Relaxed structures from a DFT study of the reaction B2H6(g) → BH3* + BH3(g) (dissociative adsorption) at the two atoms of one dimer (bare Ge and bare Ge) on otherwise H-covered Si(001)-2×1, with its top layer of Ge

They can include metastable forms and reference structures, such as a clean host or a free molecule. Learned potentials proposed many of the starting structures, and made any amorphous part.

A slab (B2Ge16H52Si96), relaxed in r2SCAN+rVV10 with the first 64 atoms held:
166
Lattice="15.3748 0 0 0 15.3748 0 0 0 25" pbc="T T F"
H 1.922 0.789 6
H 5.766 0.789 6
H 9.609 0.789 6
H 13.453 0.789 6
H 1.922 3.055 6
H 5.766 3.055 6
H 9.609 3.055 6
H 13.453 3.055 6
H 1.922 4.633 6
H 5.766 4.633 6
H 9.609 4.633 6
H 13.453 4.633 6
H 1.922 6.899 6
H 5.766 6.899 6
H 9.609 6.899 6
H 13.453 6.899 6
H 1.922 8.476 6
H 5.766 8.476 6
H 9.609 8.476 6
H 13.453 8.476 6
H 1.922 10.742 6
H 5.766 10.742 6
H 9.609 10.742 6
H 13.453 10.742 6
H 1.922 12.32 6
H 5.766 12.32 6
H 9.609 12.32 6
H 13.453 12.32 6
H 1.922 14.586 6
H 5.766 14.586 6
H 9.609 14.586 6
H 13.453 14.586 6
Si 1.922 1.922 6.968
Si 5.766 1.922 6.968
Si 9.609 1.922 6.968
Si 13.453 1.922 6.968
Si 1.922 5.766 6.968
Si 5.766 5.766 6.968
Si 9.609 5.766 6.968
Si 13.453 5.766 6.968
Si 1.922 9.609 6.968
Si 5.766 9.609 6.968
Si 9.609 9.609 6.968
Si 13.453 9.609 6.968
Si 1.922 13.453 6.968
Si 5.766 13.453 6.968
Si 9.609 13.453 6.968
Si 13.453 13.453 6.968
Si 0 1.922 8.327
Si 3.844 1.922 8.327
Si 7.687 1.922 8.327
Si 11.531 1.922 8.327
Si 0 5.766 8.327
Si 3.844 5.766 8.327
Si 7.687 5.766 8.327
Si 11.531 5.766 8.327
Si 0 9.609 8.327
Si 3.844 9.609 8.327
Si 7.687 9.609 8.327
Si 11.531 9.609 8.327
Si 0 13.453 8.327
Si 3.844 13.453 8.327
Si 7.687 13.453 8.327
Si 11.531 13.453 8.327
Si 3.875 0 9.686
Si 7.66 0 9.685
Si 11.562 0 9.683
Si 15.347 0 9.683
Si 3.871 3.844 9.684
Si 7.658 3.845 9.685
Si 11.559 3.844 9.684
Si 15.341 3.844 9.685
Si 3.87 7.687 9.683
Si 7.661 7.687 9.682
Si 11.565 7.687 9.683
Si 15.344 7.687 9.683
Si 3.871 11.531 9.684
Si 7.658 11.53 9.685
Si 11.561 11.531 9.683
Si 15.341 11.53 9.685
Si 1.923 0 10.967
Si 9.611 -0.001 10.967
Si 1.92 3.844 10.966
Si 9.608 3.844 10.969
Si 1.92 7.688 10.966
Si 9.611 7.688 10.962
Si 1.92 11.532 10.965
Si 9.61 11.533 10.966
Si 5.768 -0.001 11.121
Si 13.456 0 11.115
Si 5.764 3.841 11.118
Si 13.449 3.848 11.121
Si 5.766 7.687 11.111
Si 13.457 7.687 11.119
Si 5.764 11.532 11.118
Si 13.449 11.526 11.121
Si 1.923 1.922 12.286
Si 9.615 1.921 12.285
Si 1.917 5.765 12.285
Si 9.645 5.772 12.29
Si 1.918 9.61 12.285
Si 9.647 9.606 12.285
Si 1.922 13.453 12.286
Si 9.614 13.452 12.287
Si 5.768 1.922 12.521
Si 13.454 1.921 12.512
Si 5.754 5.771 12.512
Si 13.43 5.768 12.522
Si 5.756 9.604 12.511
Si 13.431 9.606 12.522
Si 5.769 13.45 12.523
Si 13.453 13.453 12.512
Si 7.78 5.732 13.747
Si 0.085 9.612 13.749
Si 7.784 9.64 13.739
Si 0.097 1.922 13.76
Si 3.746 1.922 13.763
Si 7.792 1.92 13.76
Si 11.439 1.928 13.76
Si 0.084 5.763 13.75
Si 3.738 5.767 13.767
Si 11.434 5.866 13.806
Si 11.434 9.509 13.803
Si 3.74 9.609 13.765
Si 7.791 13.448 13.766
Si 11.438 13.445 13.761
Si 0.097 13.453 13.759
Si 3.746 13.452 13.762
Ge 8.722 7.69 14.721
Ge 0.675 0 15.035
Ge 3.165 0 15.038
Ge 8.374 -0.001 15.039
Ge 10.865 -0.001 15.034
Ge 0.67 3.847 15.034
Ge 3.161 3.843 15.039
Ge 8.409 3.834 15.035
Ge 10.899 3.879 15.013
Ge 0.649 7.688 15.023
Ge 3.133 7.69 15.033
Ge 0.67 11.528 15.033
Ge 3.161 11.532 15.039
Ge 8.408 11.531 15.039
Ge 10.898 11.494 15.013
Ge 11.137 7.688 15.418
H 0.11 -0.001 16.463
H 3.732 0 16.465
H 7.806 0.003 16.465
H 11.425 0.001 16.463
H 0.107 3.846 16.462
H 3.732 3.848 16.466
H 11.425 3.845 16.456
H 7.815 3.853 16.451
H 0.093 7.688 16.454
H 3.661 7.692 16.473
H 0.106 11.528 16.461
H 3.729 11.528 16.466
H 7.815 11.494 16.457
H 11.428 11.527 16.455
H 6.172 6.646 16.688
H 7.919 7.721 16.695
H 6.081 8.691 16.748
B 6.755 7.76 17.037
B 6.181 6.42 17.997
H 6.933 5.536 18.24
H 6.749 7.569 18.33
H 5.057 6.435 18.377

A slab (B2Ge16H52Si96), relaxed in r2SCAN+rVV10 with the first 64 atoms held:
166
Lattice="15.3748 0 0 0 15.3748 0 0 0 25" pbc="T T F"
H 1.922 0.789 6
H 5.766 0.789 6
H 9.609 0.789 6
H 13.453 0.789 6
H 1.922 3.055 6
H 5.766 3.055 6
H 9.609 3.055 6
H 13.453 3.055 6
H 1.922 4.633 6
H 5.766 4.633 6
H 9.609 4.633 6
H 13.453 4.633 6
H 1.922 6.899 6
H 5.766 6.899 6
H 9.609 6.899 6
H 13.453 6.899 6
H 1.922 8.476 6
H 5.766 8.476 6
H 9.609 8.476 6
H 13.453 8.476 6
H 1.922 10.742 6
H 5.766 10.742 6
H 9.609 10.742 6
H 13.453 10.742 6
H 1.922 12.32 6
H 5.766 12.32 6
H 9.609 12.32 6
H 13.453 12.32 6
H 1.922 14.586 6
H 5.766 14.586 6
H 9.609 14.586 6
H 13.453 14.586 6
Si 1.922 1.922 6.968
Si 5.766 1.922 6.968
Si 9.609 1.922 6.968
Si 13.453 1.922 6.968
Si 1.922 5.766 6.968
Si 5.766 5.766 6.968
Si 9.609 5.766 6.968
Si 13.453 5.766 6.968
Si 1.922 9.609 6.968
Si 5.766 9.609 6.968
Si 9.609 9.609 6.968
Si 13.453 9.609 6.968
Si 1.922 13.453 6.968
Si 5.766 13.453 6.968
Si 9.609 13.453 6.968
Si 13.453 13.453 6.968
Si 0 1.922 8.327
Si 3.844 1.922 8.327
Si 7.687 1.922 8.327
Si 11.531 1.922 8.327
Si 0 5.766 8.327
Si 3.844 5.766 8.327
Si 7.687 5.766 8.327
Si 11.531 5.766 8.327
Si 0 9.609 8.327
Si 3.844 9.609 8.327
Si 7.687 9.609 8.327
Si 11.531 9.609 8.327
Si 0 13.453 8.327
Si 3.844 13.453 8.327
Si 7.687 13.453 8.327
Si 11.531 13.453 8.327
Si 3.875 0 9.686
Si 7.66 0 9.685
Si 11.562 0 9.684
Si 15.347 0 9.683
Si 3.871 3.844 9.684
Si 7.657 3.845 9.685
Si 11.559 3.844 9.684
Si 15.341 3.844 9.685
Si 3.87 7.687 9.683
Si 7.661 7.687 9.682
Si 11.566 7.687 9.683
Si 15.344 7.687 9.683
Si 3.871 11.531 9.684
Si 7.658 11.53 9.685
Si 11.561 11.531 9.683
Si 15.342 11.531 9.685
Si 1.923 0 10.967
Si 9.611 -0.001 10.967
Si 1.92 3.843 10.966
Si 9.607 3.843 10.969
Si 1.92 7.688 10.967
Si 9.612 7.688 10.961
Si 1.92 11.532 10.965
Si 9.609 11.534 10.966
Si 5.768 -0.001 11.121
Si 13.456 0 11.115
Si 5.764 3.842 11.118
Si 13.449 3.848 11.121
Si 5.766 7.688 11.11
Si 13.457 7.687 11.119
Si 5.764 11.532 11.118
Si 13.45 11.527 11.121
Si 1.923 1.922 12.286
Si 9.614 1.921 12.286
Si 1.917 5.765 12.285
Si 9.647 5.772 12.288
Si 1.918 9.61 12.285
Si 9.649 9.606 12.284
Si 1.923 13.452 12.286
Si 9.614 13.453 12.287
Si 5.768 1.923 12.522
Si 13.454 1.921 12.513
Si 5.754 5.771 12.511
Si 13.432 5.768 12.521
Si 5.755 9.603 12.512
Si 13.433 9.607 12.521
Si 5.769 13.451 12.523
Si 13.453 13.453 12.512
Si 7.781 5.733 13.745
Si 0.085 9.612 13.749
Si 7.785 9.642 13.738
Si 0.098 1.922 13.76
Si 3.746 1.922 13.763
Si 7.792 1.922 13.762
Si 11.439 1.928 13.76
Si 0.085 5.763 13.75
Si 3.739 5.767 13.767
Si 11.436 5.865 13.804
Si 11.436 9.511 13.802
Si 3.739 9.609 13.766
Si 7.791 13.449 13.766
Si 11.439 13.446 13.761
Si 0.097 13.453 13.759
Si 3.746 13.452 13.763
Ge 8.729 7.691 14.713
Ge 0.675 0 15.035
Ge 3.165 0 15.038
Ge 8.374 -0.001 15.039
Ge 10.865 0 15.034
Ge 0.671 3.847 15.034
Ge 3.163 3.843 15.039
Ge 8.408 3.836 15.036
Ge 10.899 3.879 15.013
Ge 0.648 7.687 15.022
Ge 3.131 7.689 15.033
Ge 0.67 11.527 15.033
Ge 3.161 11.532 15.039
Ge 8.409 11.532 15.039
Ge 10.899 11.495 15.013
Ge 11.14 7.688 15.414
H 0.11 -0.001 16.463
H 3.732 0 16.465
H 7.806 0.001 16.466
H 11.425 0.001 16.463
H 0.108 3.846 16.463
H 3.733 3.847 16.467
H 11.426 3.847 16.456
H 7.814 3.861 16.453
H 0.092 7.687 16.453
H 3.653 7.69 16.475
H 0.106 11.528 16.461
H 3.728 11.526 16.466
H 7.817 11.495 16.457
H 11.429 11.527 16.455
H 6.059 8.594 16.619
H 6.225 6.556 16.707
H 7.933 7.695 16.717
B 6.754 7.713 17.002
B 6.19 6.417 18.027
H 6.687 7.614 18.304
H 6.969 5.588 18.36
H 5.05 6.404 18.357

A slab (B2Ge16H52Si96), relaxed in r2SCAN+rVV10 with the first 64 atoms held:
166
Lattice="15.3748 0 0 0 15.3748 0 0 0 25" pbc="T T F"
H 1.922 0.789 6
H 5.766 0.789 6
H 9.609 0.789 6
H 13.453 0.789 6
H 1.922 3.055 6
H 5.766 3.055 6
H 9.609 3.055 6
H 13.453 3.055 6
H 1.922 4.633 6
H 5.766 4.633 6
H 9.609 4.633 6
H 13.453 4.633 6
H 1.922 6.899 6
H 5.766 6.899 6
H 9.609 6.899 6
H 13.453 6.899 6
H 1.922 8.476 6
H 5.766 8.476 6
H 9.609 8.476 6
H 13.453 8.476 6
H 1.922 10.742 6
H 5.766 10.742 6
H 9.609 10.742 6
H 13.453 10.742 6
H 1.922 12.32 6
H 5.766 12.32 6
H 9.609 12.32 6
H 13.453 12.32 6
H 1.922 14.586 6
H 5.766 14.586 6
H 9.609 14.586 6
H 13.453 14.586 6
Si 1.922 1.922 6.968
Si 5.766 1.922 6.968
Si 9.609 1.922 6.968
Si 13.453 1.922 6.968
Si 1.922 5.766 6.968
Si 5.766 5.766 6.968
Si 9.609 5.766 6.968
Si 13.453 5.766 6.968
Si 1.922 9.609 6.968
Si 5.766 9.609 6.968
Si 9.609 9.609 6.968
Si 13.453 9.609 6.968
Si 1.922 13.453 6.968
Si 5.766 13.453 6.968
Si 9.609 13.453 6.968
Si 13.453 13.453 6.968
Si 0 1.922 8.327
Si 3.844 1.922 8.327
Si 7.687 1.922 8.327
Si 11.531 1.922 8.327
Si 0 5.766 8.327
Si 3.844 5.766 8.327
Si 7.687 5.766 8.327
Si 11.531 5.766 8.327
Si 0 9.609 8.327
Si 3.844 9.609 8.327
Si 7.687 9.609 8.327
Si 11.531 9.609 8.327
Si 0 13.453 8.327
Si 3.844 13.453 8.327
Si 7.687 13.453 8.327
Si 11.531 13.453 8.327
Si 3.875 0 9.686
Si 7.66 0 9.685
Si 11.562 0 9.683
Si 15.347 0 9.683
Si 3.871 3.844 9.684
Si 7.658 3.845 9.685
Si 11.558 3.845 9.686
Si 15.34 3.844 9.685
Si 3.87 7.687 9.683
Si 7.661 7.687 9.682
Si 11.564 7.686 9.684
Si 15.344 7.687 9.683
Si 3.871 11.531 9.684
Si 7.659 11.531 9.685
Si 11.562 11.531 9.683
Si 15.342 11.531 9.685
Si 1.923 0 10.966
Si 9.612 0 10.966
Si 1.919 3.842 10.964
Si 9.606 3.846 10.972
Si 1.92 7.688 10.966
Si 9.611 7.687 10.964
Si 1.92 11.531 10.965
Si 9.61 11.534 10.966
Si 5.769 -0.001 11.121
Si 13.456 0 11.115
Si 5.765 3.841 11.118
Si 13.449 3.848 11.121
Si 5.767 7.687 11.111
Si 13.457 7.687 11.119
Si 5.765 11.533 11.116
Si 13.451 11.526 11.121
Si 1.923 1.922 12.286
Si 9.615 1.921 12.285
Si 1.915 5.764 12.282
Si 9.642 5.773 12.297
Si 1.919 9.61 12.285
Si 9.65 9.607 12.284
Si 1.923 13.452 12.285
Si 9.614 13.453 12.287
Si 5.769 1.922 12.521
Si 13.453 1.921 12.512
Si 5.758 5.77 12.512
Si 13.43 5.768 12.522
Si 5.757 9.605 12.509
Si 13.433 9.607 12.52
Si 5.769 13.451 12.522
Si 13.453 13.453 12.512
Si 0.085 5.762 13.75
Si 0.086 9.612 13.749
Si 7.785 9.643 13.736
Si 0.097 1.921 13.758
Si 3.746 1.921 13.762
Si 7.793 1.921 13.76
Si 11.439 1.928 13.76
Si 7.776 5.731 13.761
Si 3.739 5.761 13.759
Si 11.435 5.865 13.807
Si 11.437 9.509 13.801
Si 3.743 9.613 13.764
Si 7.792 13.449 13.765
Si 11.439 13.446 13.76
Si 0.097 13.453 13.759
Si 3.746 13.452 13.761
Ge 8.724 7.692 14.72
Ge 0.675 0 15.035
Ge 3.166 -0.001 15.037
Ge 8.374 -0.001 15.038
Ge 10.865 -0.001 15.033
Ge 0.67 3.846 15.033
Ge 3.16 3.841 15.037
Ge 8.409 3.829 15.043
Ge 10.9 3.878 15.014
Ge 0.649 7.687 15.023
Ge 3.135 7.686 15.019
Ge 0.67 11.528 15.033
Ge 3.161 11.533 15.039
Ge 8.41 11.532 15.038
Ge 10.9 11.494 15.011
Ge 11.138 7.689 15.415
H 0.111 -0.001 16.463
H 3.733 0 16.464
H 7.806 0.001 16.465
H 11.426 0 16.463
H 0.107 3.845 16.461
H 3.731 3.85 16.464
H 7.821 3.834 16.461
H 11.43 3.843 16.457
H 0.102 7.687 16.457
H 3.667 7.677 16.461
H 0.107 11.528 16.461
H 3.727 11.532 16.466
H 7.82 11.496 16.456
H 11.43 11.527 16.454
H 7.89 7.973 16.595
H 5.945 7.419 16.876
B 7.158 7.353 17.341
H 5.609 9.341 17.533
H 7.422 6.241 17.65
B 5.766 8.228 17.915
H 7.007 8.102 18.392
H 5.033 7.695 18.679

A slab (BGe16H49Si96), relaxed in r2SCAN+rVV10 with the first 64 atoms held:
162
Lattice="15.3748 0 0 0 15.3748 0 0 0 25" pbc="T T F"
H 1.922 0.789 6
H 5.766 0.789 6
H 9.609 0.789 6
H 13.453 0.789 6
H 1.922 3.055 6
H 5.766 3.055 6
H 9.609 3.055 6
H 13.453 3.055 6
H 1.922 4.633 6
H 5.766 4.633 6
H 9.609 4.633 6
H 13.453 4.633 6
H 1.922 6.899 6
H 5.766 6.899 6
H 9.609 6.899 6
H 13.453 6.899 6
H 1.922 8.476 6
H 5.766 8.476 6
H 9.609 8.476 6
H 13.453 8.476 6
H 1.922 10.742 6
H 5.766 10.742 6
H 9.609 10.742 6
H 13.453 10.742 6
H 1.922 12.32 6
H 5.766 12.32 6
H 9.609 12.32 6
H 13.453 12.32 6
H 1.922 14.586 6
H 5.766 14.586 6
H 9.609 14.586 6
H 13.453 14.586 6
Si 1.922 1.922 6.968
Si 5.766 1.922 6.968
Si 9.609 1.922 6.968
Si 13.453 1.922 6.968
Si 1.922 5.766 6.968
Si 5.766 5.766 6.968
Si 9.609 5.766 6.968
Si 13.453 5.766 6.968
Si 1.922 9.609 6.968
Si 5.766 9.609 6.968
Si 9.609 9.609 6.968
Si 13.453 9.609 6.968
Si 1.922 13.453 6.968
Si 5.766 13.453 6.968
Si 9.609 13.453 6.968
Si 13.453 13.453 6.968
Si 0 1.922 8.327
Si 3.844 1.922 8.327
Si 7.687 1.922 8.327
Si 11.531 1.922 8.327
Si 0 5.766 8.327
Si 3.844 5.766 8.327
Si 7.687 5.766 8.327
Si 11.531 5.766 8.327
Si 0 9.609 8.327
Si 3.844 9.609 8.327
Si 7.687 9.609 8.327
Si 11.531 9.609 8.327
Si 0 13.453 8.327
Si 3.844 13.453 8.327
Si 7.687 13.453 8.327
Si 11.531 13.453 8.327
Si 3.871 0 9.683
Si 7.655 0 9.684
Si 11.559 0 9.685
Si 15.344 0 9.686
Si 3.874 3.843 9.683
Si 7.658 3.847 9.689
Si 11.562 3.844 9.684
Si 15.351 3.842 9.681
Si 3.872 7.687 9.683
Si 7.649 7.687 9.683
Si 11.558 7.687 9.682
Si 15.35 7.687 9.682
Si 3.874 11.531 9.683
Si 7.658 11.528 9.689
Si 11.562 11.53 9.684
Si 15.352 11.532 9.681
Si 1.921 0 10.967
Si 9.607 0 10.966
Si 1.925 3.843 10.967
Si 9.615 3.843 10.973
Si 1.923 7.687 10.968
Si 9.604 7.687 10.96
Si 1.925 11.531 10.967
Si 9.615 11.531 10.974
Si 5.761 0 11.116
Si 13.45 0 11.122
Si 5.762 3.845 11.12
Si 13.458 3.835 11.11
Si 5.757 7.687 11.121
Si 13.454 7.687 11.108
Si 5.762 11.529 11.12
Si 13.458 11.54 11.11
Si 1.921 1.922 12.286
Si 9.605 1.92 12.289
Si 1.925 5.765 12.286
Si 9.571 5.779 12.296
Si 1.925 9.61 12.286
Si 9.57 9.595 12.296
Si 1.921 13.453 12.286
Si 9.605 13.455 12.289
Si 5.761 1.921 12.515
Si 13.452 1.923 12.523
Si 5.76 5.765 12.52
Si 13.475 5.761 12.496
Si 5.761 9.61 12.52
Si 13.476 9.613 12.496
Si 5.761 13.454 12.515
Si 13.452 13.452 12.523
Si 11.465 5.718 13.742
Si 11.466 9.657 13.742
Si 0.099 1.922 13.763
Si 3.743 1.923 13.763
Si 7.778 1.926 13.76
Si 11.428 1.923 13.765
Si 0.103 5.763 13.762
Si 3.743 5.77 13.767
Si 7.76 5.816 13.79
Si 0.103 9.612 13.762
Si 3.743 9.605 13.766
Si 7.76 9.558 13.791
Si 7.778 13.448 13.76
Si 0.099 13.453 13.763
Si 3.744 13.452 13.763
Si 11.428 13.452 13.764
Ge 10.561 7.688 14.662
Ge 0.677 0 15.039
Ge 3.167 0 15.038
Ge 8.352 0 15.035
Ge 10.844 0 15.042
Ge 0.68 3.842 15.04
Ge 3.17 3.846 15.041
Ge 10.805 3.835 15.045
Ge 8.317 3.863 15.032
Ge 0.674 7.687 15.035
Ge 3.164 7.687 15.049
Ge 0.68 11.533 15.04
Ge 3.17 11.529 15.041
Ge 8.317 11.511 15.033
Ge 10.806 11.541 15.045
Ge 8.125 7.686 15.268
H 0.108 0 16.464
H 3.732 0 16.465
H 7.79 0 16.463
H 11.411 0 16.468
H 0.106 3.845 16.463
H 3.734 3.844 16.467
H 7.781 3.835 16.467
H 11.401 3.876 16.458
H 0.097 7.687 16.457
H 3.709 7.688 16.478
H 0.106 11.529 16.463
H 3.734 11.53 16.467
H 7.783 11.54 16.468
H 11.403 11.501 16.457
H 6.266 7.651 17.031
B 7.461 7.674 17.249
H 7.909 6.654 17.711
H 7.872 8.708 17.715

A slab (BGe16H49Si96), relaxed in r2SCAN+rVV10 with the first 64 atoms held:
162
Lattice="15.3748 0 0 0 15.3748 0 0 0 25" pbc="T T F"
H 1.922 0.789 6
H 5.766 0.789 6
H 9.609 0.789 6
H 13.453 0.789 6
H 1.922 3.055 6
H 5.766 3.055 6
H 9.609 3.055 6
H 13.453 3.055 6
H 1.922 4.633 6
H 5.766 4.633 6
H 9.609 4.633 6
H 13.453 4.633 6
H 1.922 6.899 6
H 5.766 6.899 6
H 9.609 6.899 6
H 13.453 6.899 6
H 1.922 8.476 6
H 5.766 8.476 6
H 9.609 8.476 6
H 13.453 8.476 6
H 1.922 10.742 6
H 5.766 10.742 6
H 9.609 10.742 6
H 13.453 10.742 6
H 1.922 12.32 6
H 5.766 12.32 6
H 9.609 12.32 6
H 13.453 12.32 6
H 1.922 14.586 6
H 5.766 14.586 6
H 9.609 14.586 6
H 13.453 14.586 6
Si 1.922 1.922 6.968
Si 5.766 1.922 6.968
Si 9.609 1.922 6.968
Si 13.453 1.922 6.968
Si 1.922 5.766 6.968
Si 5.766 5.766 6.968
Si 9.609 5.766 6.968
Si 13.453 5.766 6.968
Si 1.922 9.609 6.968
Si 5.766 9.609 6.968
Si 9.609 9.609 6.968
Si 13.453 9.609 6.968
Si 1.922 13.453 6.968
Si 5.766 13.453 6.968
Si 9.609 13.453 6.968
Si 13.453 13.453 6.968
Si 0 1.922 8.327
Si 3.844 1.922 8.327
Si 7.687 1.922 8.327
Si 11.531 1.922 8.327
Si 0 5.766 8.327
Si 3.844 5.766 8.327
Si 7.687 5.766 8.327
Si 11.531 5.766 8.327
Si 0 9.609 8.327
Si 3.844 9.609 8.327
Si 7.687 9.609 8.327
Si 11.531 9.609 8.327
Si 0 13.453 8.327
Si 3.844 13.453 8.327
Si 7.687 13.453 8.327
Si 11.531 13.453 8.327
Si 3.87 0 9.683
Si 7.655 0 9.684
Si 11.559 0 9.686
Si 15.344 0 9.686
Si 3.873 3.843 9.683
Si 7.658 3.847 9.689
Si 11.563 3.844 9.684
Si 15.351 3.843 9.683
Si 3.871 7.687 9.682
Si 7.648 7.687 9.682
Si 11.56 7.687 9.681
Si 15.35 7.687 9.682
Si 3.873 11.532 9.683
Si 7.658 11.528 9.689
Si 11.563 11.53 9.684
Si 15.351 11.532 9.683
Si 1.92 0 10.968
Si 9.606 0 10.966
Si 1.924 3.844 10.968
Si 9.616 3.842 10.972
Si 1.923 7.687 10.969
Si 9.606 7.687 10.956
Si 1.924 11.531 10.968
Si 9.616 11.533 10.972
Si 5.761 0 11.117
Si 13.45 0 11.122
Si 5.761 3.845 11.119
Si 13.457 3.837 11.113
Si 5.757 7.687 11.12
Si 13.454 7.687 11.109
Si 5.762 11.53 11.119
Si 13.457 11.538 11.113
Si 1.921 1.922 12.286
Si 9.604 1.919 12.29
Si 1.925 5.765 12.288
Si 9.573 5.779 12.29
Si 1.926 9.609 12.288
Si 9.574 9.595 12.29
Si 1.921 13.453 12.287
Si 9.604 13.456 12.29
Si 5.761 1.921 12.515
Si 13.452 1.922 12.523
Si 5.759 5.764 12.517
Si 13.473 5.765 12.502
Si 5.759 9.61 12.517
Si 13.474 9.609 12.502
Si 5.761 13.454 12.515
Si 13.452 13.452 12.523
Si 11.459 5.725 13.746
Si 11.459 9.651 13.747
Si 0.099 1.922 13.764
Si 3.743 1.923 13.763
Si 7.777 1.927 13.761
Si 11.428 1.923 13.764
Si 0.105 5.765 13.765
Si 3.744 5.77 13.768
Si 7.762 5.816 13.779
Si 0.105 9.61 13.765
Si 3.745 9.605 13.768
Si 7.763 9.559 13.779
Si 7.777 13.448 13.761
Si 0.099 13.452 13.764
Si 3.743 13.451 13.763
Si 11.428 13.453 13.765
Ge 10.539 7.688 14.679
Ge 0.677 0 15.039
Ge 3.167 0 15.038
Ge 8.352 0 15.036
Ge 10.844 0 15.043
Ge 0.681 3.842 15.041
Ge 3.171 3.846 15.042
Ge 10.804 3.835 15.043
Ge 8.316 3.867 15.029
Ge 0.683 7.687 15.04
Ge 0.681 11.533 15.041
Ge 3.172 11.529 15.042
Ge 8.316 11.508 15.029
Ge 10.805 11.541 15.044
Ge 3.174 7.687 15.054
Ge 8.091 7.688 15.261
H 0.109 0 16.465
H 3.732 0 16.464
H 7.79 0 16.464
H 11.411 0 16.469
H 0.107 3.844 16.464
H 3.734 3.843 16.468
H 7.781 3.846 16.464
H 11.399 3.874 16.456
H 0.1 7.687 16.46
H 3.73 7.687 16.48
H 0.107 11.529 16.464
H 3.734 11.533 16.468
H 7.781 11.527 16.465
H 11.4 11.503 16.456
H 6.6 6.649 17.142
H 6.529 8.692 17.091
B 7.21 7.694 17.177
H 8.104 7.747 17.982

A slab (BGe16H49Si96), relaxed in r2SCAN+rVV10 with the first 64 atoms held:
162
Lattice="15.3748 0 0 0 15.3748 0 0 0 25" pbc="T T F"
H 1.922 0.789 6
H 5.766 0.789 6
H 9.609 0.789 6
H 13.453 0.789 6
H 1.922 3.055 6
H 5.766 3.055 6
H 9.609 3.055 6
H 13.453 3.055 6
H 1.922 4.633 6
H 5.766 4.633 6
H 9.609 4.633 6
H 13.453 4.633 6
H 1.922 6.899 6
H 5.766 6.899 6
H 9.609 6.899 6
H 13.453 6.899 6
H 1.922 8.476 6
H 5.766 8.476 6
H 9.609 8.476 6
H 13.453 8.476 6
H 1.922 10.742 6
H 5.766 10.742 6
H 9.609 10.742 6
H 13.453 10.742 6
H 1.922 12.32 6
H 5.766 12.32 6
H 9.609 12.32 6
H 13.453 12.32 6
H 1.922 14.586 6
H 5.766 14.586 6
H 9.609 14.586 6
H 13.453 14.586 6
Si 1.922 1.922 6.968
Si 5.766 1.922 6.968
Si 9.609 1.922 6.968
Si 13.453 1.922 6.968
Si 1.922 5.766 6.968
Si 5.766 5.766 6.968
Si 9.609 5.766 6.968
Si 13.453 5.766 6.968
Si 1.922 9.609 6.968
Si 5.766 9.609 6.968
Si 9.609 9.609 6.968
Si 13.453 9.609 6.968
Si 1.922 13.453 6.968
Si 5.766 13.453 6.968
Si 9.609 13.453 6.968
Si 13.453 13.453 6.968
Si 0 1.922 8.327
Si 3.844 1.922 8.327
Si 7.687 1.922 8.327
Si 11.531 1.922 8.327
Si 0 5.766 8.327
Si 3.844 5.766 8.327
Si 7.687 5.766 8.327
Si 11.531 5.766 8.327
Si 0 9.609 8.327
Si 3.844 9.609 8.327
Si 7.687 9.609 8.327
Si 11.531 9.609 8.327
Si 0 13.453 8.327
Si 3.844 13.453 8.327
Si 7.687 13.453 8.327
Si 11.531 13.453 8.327
Si 3.872 0 9.684
Si 7.658 0 9.685
Si 11.559 0 9.685
Si 15.344 0 9.685
Si 3.874 3.844 9.685
Si 7.652 3.841 9.677
Si 11.565 3.842 9.678
Si 15.348 3.843 9.684
Si 3.877 7.687 9.687
Si 7.661 7.687 9.691
Si 11.554 7.687 9.689
Si 15.344 7.687 9.688
Si 3.874 11.53 9.685
Si 7.652 11.534 9.677
Si 11.565 11.533 9.678
Si 15.348 11.531 9.684
Si 9.607 3.831 10.943
Si 9.607 11.544 10.943
Si 1.921 0 10.967
Si 9.608 0 10.97
Si 1.923 3.844 10.968
Si 1.923 7.687 10.968
Si 9.61 7.687 10.986
Si 1.923 11.53 10.968
Si 5.765 0 11.117
Si 13.451 0 11.12
Si 5.766 3.847 11.12
Si 13.454 3.841 11.116
Si 5.769 7.687 11.126
Si 13.446 7.687 11.122
Si 5.766 11.528 11.12
Si 13.454 11.534 11.116
Si 1.922 1.922 12.286
Si 9.607 1.925 12.282
Si 9.596 5.736 12.275
Si 1.925 5.766 12.288
Si 1.925 9.609 12.288
Si 9.596 9.639 12.275
Si 9.607 13.45 12.282
Si 1.922 13.453 12.286
Si 5.764 1.922 12.515
Si 13.452 1.923 12.52
Si 5.776 5.764 12.528
Si 13.459 5.761 12.519
Si 5.776 9.611 12.528
Si 13.459 9.613 12.519
Si 5.764 13.453 12.515
Si 13.453 13.452 12.52
Si 11.427 5.691 13.747
Si 11.427 9.684 13.747
Si 0.099 1.922 13.762
Si 3.745 1.922 13.761
Si 7.783 1.924 13.758
Si 11.429 1.921 13.76
Si 0.102 5.765 13.766
Si 3.749 5.766 13.763
Si 7.799 5.768 13.778
Si 0.102 9.61 13.766
Si 3.75 9.609 13.763
Si 7.799 9.606 13.778
Si 0.099 13.453 13.762
Si 3.745 13.453 13.761
Si 7.783 13.451 13.758
Si 11.429 13.453 13.76
Ge 10.675 7.687 14.757
Ge 0.677 0 15.037
Ge 3.168 0 15.036
Ge 8.359 0 15.03
Ge 10.849 0 15.032
Ge 0.68 3.842 15.04
Ge 3.17 3.844 15.038
Ge 0.68 7.687 15.041
Ge 3.17 7.687 15.04
Ge 0.68 11.533 15.04
Ge 3.17 11.531 15.038
Ge 8.344 3.838 15.053
Ge 10.829 3.815 15.071
Ge 8.2 7.687 15.129
Ge 8.344 11.537 15.053
Ge 10.829 11.56 15.071
H 10.886 7.688 16.431
H 0.111 0 16.464
H 3.733 0 16.464
H 7.795 0 16.458
H 11.417 0 16.459
H 0.112 3.842 16.466
H 3.735 3.841 16.465
H 7.78 3.822 16.48
H 11.422 3.831 16.485
H 0.111 7.687 16.467
H 3.734 7.688 16.467
H 0.112 11.532 16.466
H 3.735 11.534 16.465
H 11.421 11.544 16.485
H 7.78 11.552 16.479
B 9.528 7.687 16.78
H 9.504 6.64 17.356
H 9.503 8.735 17.356
